Relaxed structures: P63/mmc YSF(0001) on F-43m GaAs(111)A

4 cells of YSF(0001) on 4 of GaAs(111)A, with [1-210] along [10-1]; the film is strained by −0.8% and −0.8% in the plane and +0.5% along its normal. The learned potential PET-MAD placed the film on the substrate, for up to three pairs of terminations. DFT then relaxed up to 6 Å on each side of the interface, with the rest of the substrate held and the rest of the film rigid, and the same atoms of each slab alone.

The interface (28 As, 24 F, 28 Ga, 24 S and 24 Y atoms), relaxed in r2SCAN+rVV10:
128
Lattice="7.9899 0 0 3.9949 6.9194 0 0 0 64" pbc="T T F"
Ga 7.99 0.002 7.773
As 4 2.304 8.639
As 7.991 2.205 9.063
As 5.91 5.815 9.054
As 10.081 5.816 9.06
Ga 3.998 0.146 9.721
Ga 2.131 3.383 9.715
Ga 5.864 3.388 9.72
Ga 0.01 0 10.282
As 5.997 3.462 12.249
As 9.984 3.462 12.244
As 7.992 6.913 12.248
As 0.001 0.001 12.583
Ga 1.998 1.153 13.137
Ga 5.992 1.153 13.137
Ga 3.995 4.613 13.137
Ga 7.99 4.613 13.137
As 1.998 1.153 15.584
As 5.992 1.153 15.584
As 3.995 4.613 15.584
As 7.99 4.613 15.584
Ga 3.995 2.307 16.399
Ga 7.99 2.307 16.399
Ga 5.992 5.766 16.399
Ga 9.987 5.766 16.399
As 3.995 2.307 18.845
As 7.99 2.307 18.845
As 5.992 5.766 18.845
As 9.987 5.766 18.845
Ga 0 0 19.661
Ga 3.995 0 19.661
Ga 1.998 3.46 19.661
Ga 5.992 3.46 19.661
As 0 0 22.107
As 3.995 0 22.107
As 1.998 3.46 22.107
As 5.992 3.46 22.107
Ga 1.998 1.153 22.923
Ga 5.992 1.153 22.923
Ga 3.995 4.613 22.923
Ga 7.99 4.613 22.923
As 1.986 1.183 25.362
As 6.012 1.186 25.36
As 4 4.615 25.359
As 7.997 4.609 25.39
Ga 3.998 2.309 26.183
Ga 5.988 5.794 26.153
Ga 10.007 5.798 26.156
Ga 7.993 2.306 26.295
As 5.803 5.836 28.626
As 10.252 5.892 28.63
As 7.997 1.968 28.727
As 3.991 2.314 28.653
Ga 8.015 6.784 28.769
Ga 6.162 3.464 29.026
Ga 9.823 3.502 29.017
F 6.051 3.749 31.05
F 9.95 3.762 31.045
F 8.008 6.53 31.13
F 4.016 6.573 31.306
Y 5.98 5.786 31.642
Y 10.038 5.794 31.643
S 4.009 4.534 33.505
S 8.004 4.563 33.507
S 2.02 0.891 33.597
S 5.995 0.893 33.597
Y 2.009 3.264 34.926
Y 6.009 3.265 34.928
Y 4.008 6.763 35.131
Y 8.003 6.763 35.148
S 4.009 2.212 36.465
S 8.005 2.203 36.46
S 6 5.517 36.508
S 10.006 5.517 36.507
F 2.007 0.989 39.224
F 6.002 0.989 39.224
Y 4.004 2.142 39.224
Y 7.999 2.142 39.224
F 2.007 3.295 39.224
F 6.002 3.295 39.224
F 4.004 4.448 39.224
F 7.999 4.448 39.224
Y 6.002 5.602 39.224
Y 9.997 5.602 39.224
F 4.004 6.755 39.224
F 7.999 6.755 39.224
S 4.004 2.142 41.962
S 7.999 2.142 41.962
S 6.002 5.601 41.962
S 9.997 5.601 41.962
Y 2.007 3.295 43.421
Y 6.002 3.295 43.421
Y 4.004 6.755 43.421
Y 7.999 6.755 43.421
S 2.007 0.988 44.881
S 6.002 0.988 44.881
S 4.004 4.448 44.881
S 7.999 4.448 44.881
Y 2.006 0.988 47.618
Y 6.001 0.988 47.618
F 4.004 2.142 47.618
F 7.999 2.142 47.618
F 2.006 3.295 47.618
F 6.001 3.295 47.618
Y 4.004 4.448 47.618
Y 7.999 4.448 47.618
F 6.001 5.602 47.618
F 9.996 5.602 47.618
F 4.004 6.755 47.618
F 7.999 6.755 47.618
S 2.007 0.989 50.356
S 6.002 0.989 50.356
S 4.005 4.449 50.356
S 8 4.449 50.356
Y 2.007 3.357 51.775
Y 6.002 3.357 51.775
Y 4.005 6.696 51.855
Y 8 6.696 51.855
S 6.004 5.576 53.245
S 9.999 5.576 53.245
S 4.004 2.155 53.306
S 7.999 2.155 53.306
Y 4.011 2.433 55.814
Y 8.006 2.433 55.814
F 6.013 3.612 56.121
F 10.008 3.612 56.121
F 2.031 1.253 56.202
F 6.026 1.253 56.202

The strained slab of P63/mmc YSF(0001) alone (24 F, 24 S and 24 Y atoms), relaxed in r2SCAN+rVV10:
72
Lattice="7.9899 0 0 3.9949 6.9194 0 0 0 40.32" pbc="T T F"
F 6.001 4.015 7.386
F 9.996 4.015 7.386
F 4.005 6.39 7.678
F 8 6.39 7.678
Y 6.002 5.739 8.336
Y 9.997 5.739 8.336
S 4.004 4.557 10.203
S 7.999 4.557 10.203
S 2.005 0.914 10.306
S 6 0.914 10.306
Y 2.007 3.275 11.646
Y 6.002 3.275 11.646
Y 4.003 6.781 11.839
Y 7.998 6.781 11.839
S 4.005 2.221 13.177
S 8 2.221 13.177
S 6.001 5.535 13.216
S 9.996 5.535 13.216
F 2.006 1.002 15.938
F 6.001 1.002 15.938
Y 4.003 2.156 15.938
Y 7.998 2.156 15.938
F 2.006 3.309 15.938
F 6.001 3.309 15.938
F 4.003 4.462 15.938
F 7.998 4.462 15.938
Y 6 5.615 15.938
Y 9.995 5.615 15.938
F 4.003 6.769 15.938
F 7.998 6.769 15.938
S 4.003 2.156 18.676
S 7.998 2.156 18.676
S 6 5.615 18.676
S 9.995 5.615 18.676
Y 2.006 3.309 20.135
Y 6 3.309 20.135
Y 4.003 6.769 20.135
Y 7.998 6.769 20.135
S 2.006 1.002 21.595
S 6 1.002 21.595
S 4.003 4.462 21.595
S 7.998 4.462 21.595
Y 2.005 1.002 24.332
Y 6 1.002 24.332
F 4.003 2.156 24.332
F 7.997 2.156 24.332
F 2.005 3.309 24.332
F 6 3.309 24.332
Y 4.003 4.462 24.332
Y 7.997 4.462 24.332
F 6 5.615 24.332
F 9.995 5.615 24.332
F 4.003 6.769 24.332
F 7.997 6.769 24.332
S 2.006 1.003 27.07
S 6.001 1.003 27.07
S 4.003 4.462 27.07
S 7.998 4.462 27.07
Y 2.006 3.37 28.489
Y 6.001 3.37 28.489
Y 4.004 6.71 28.569
Y 7.999 6.71 28.569
S 4.003 2.169 30.02
S 7.998 2.169 30.02
S 6.003 5.589 29.959
S 9.998 5.589 29.959
Y 4.01 2.446 32.528
Y 8.005 2.446 32.528
F 6.012 3.626 32.835
F 10.007 3.626 32.835
F 2.03 1.267 32.916
F 6.025 1.267 32.916

The interface (28 As, 24 F, 28 Ga, 24 S and 24 Y atoms), relaxed in r2SCAN+rVV10:
128
Lattice="7.9899 0 0 3.9949 6.9194 0 0 0 61.44" pbc="T T F"
As 4.051 2.331 6.815
As 7.944 2.33 6.817
As 5.997 5.704 6.812
Ga 0.418 0.232 7.913
Ga 3.59 0.231 7.91
Ga 2.004 2.982 7.91
Ga 5.997 3.459 7.892
As 5.994 3.458 10.345
As 9.989 3.481 10.32
As 8.008 6.909 10.323
As 11.969 6.908 10.323
Ga 1.998 1.155 11.147
Ga 5.993 1.17 11.144
Ga 4.011 4.605 11.144
Ga 7.975 4.605 11.144
As 1.998 1.153 13.601
As 5.992 1.153 13.601
As 3.995 4.613 13.601
As 7.99 4.613 13.601
Ga 3.995 2.307 14.417
Ga 7.99 2.307 14.417
Ga 5.992 5.766 14.417
Ga 9.987 5.766 14.417
As 3.995 2.307 16.863
As 7.99 2.307 16.863
As 5.992 5.766 16.863
As 9.987 5.766 16.863
Ga 0 0 17.679
Ga 3.995 0 17.679
Ga 1.998 3.46 17.679
Ga 5.992 3.46 17.679
As 0 0 20.125
As 3.995 0 20.125
As 1.998 3.46 20.125
As 5.992 3.46 20.125
Ga 1.998 1.153 20.941
Ga 5.992 1.153 20.941
Ga 3.995 4.613 20.941
Ga 7.99 4.613 20.941
As 1.998 1.153 23.387
As 5.992 1.153 23.387
As 3.995 4.613 23.387
As 7.99 4.613 23.387
Ga 7.995 2.279 24.177
Ga 5.985 5.774 24.206
Ga 9.997 5.777 24.179
Ga 3.99 2.308 24.257
As 7.991 2.111 26.639
As 9.852 5.91 26.585
As 6.086 5.818 26.652
As 3.908 2.267 26.751
Ga 6.012 3.467 27.05
Ga 9.862 3.608 27.179
Ga 3.941 6.61 27.595
Ga 7.954 6.768 28.051
F 6.229 3.377 29.025
F 9.013 4.011 28.953
F 2.35 1.95 29.445
F 6.35 1.048 29.66
As 4.89 6.017 29.783
Y 4.463 2.068 29.902
Y 8.202 2.238 29.912
S 0.034 0.033 31.868
S 4.113 0.084 31.919
S 6.138 3.205 32.002
S 2.062 3.263 32.041
Y 6.106 5.682 33.176
Y 10.039 5.663 33.297
Y 4.078 2.207 33.63
Y 8.103 2.224 33.649
S 4.113 4.628 34.822
S 8.041 4.611 34.848
S 2.09 0.929 34.917
S 6.098 0.966 34.932
Y 2.092 1.07 37.624
Y 6.087 1.07 37.624
F 4.09 2.223 37.624
F 8.085 2.223 37.624
F 2.092 3.377 37.624
F 6.087 3.377 37.624
Y 4.09 4.53 37.624
Y 8.085 4.53 37.624
F 6.087 5.683 37.624
F 10.082 5.683 37.624
F 4.09 6.836 37.624
F 8.085 6.836 37.624
S 2.092 1.07 40.362
S 6.087 1.07 40.362
S 4.09 4.53 40.362
S 8.084 4.53 40.362
Y 4.09 2.223 41.822
Y 8.085 2.223 41.822
Y 6.087 5.683 41.822
Y 10.082 5.683 41.822
S 2.092 3.376 43.281
S 6.087 3.376 43.281
S 4.09 6.836 43.281
S 8.085 6.836 43.281
F 2.092 1.07 46.019
F 6.087 1.07 46.019
F 4.089 2.223 46.019
F 8.084 2.223 46.019
Y 2.092 3.377 46.019
Y 6.087 3.377 46.019
F 4.089 4.53 46.019
F 8.084 4.53 46.019
F 6.087 5.683 46.019
F 10.082 5.683 46.019
Y 4.089 6.836 46.019
Y 8.084 6.836 46.019
S 2.092 3.377 48.756
S 6.087 3.377 48.756
S 4.09 6.837 48.756
S 8.085 6.837 48.756
Y 6.088 5.745 50.175
Y 10.083 5.745 50.175
Y 4.09 2.165 50.255
Y 8.085 2.165 50.255
S 2.094 1.044 51.645
S 6.089 1.044 51.645
S 4.09 4.543 51.706
S 8.085 4.543 51.706
Y 4.097 4.821 54.214
Y 8.092 4.821 54.214
F 6.099 6 54.522
F 10.094 6 54.522
F 2.117 3.641 54.603
F 6.112 3.641 54.603
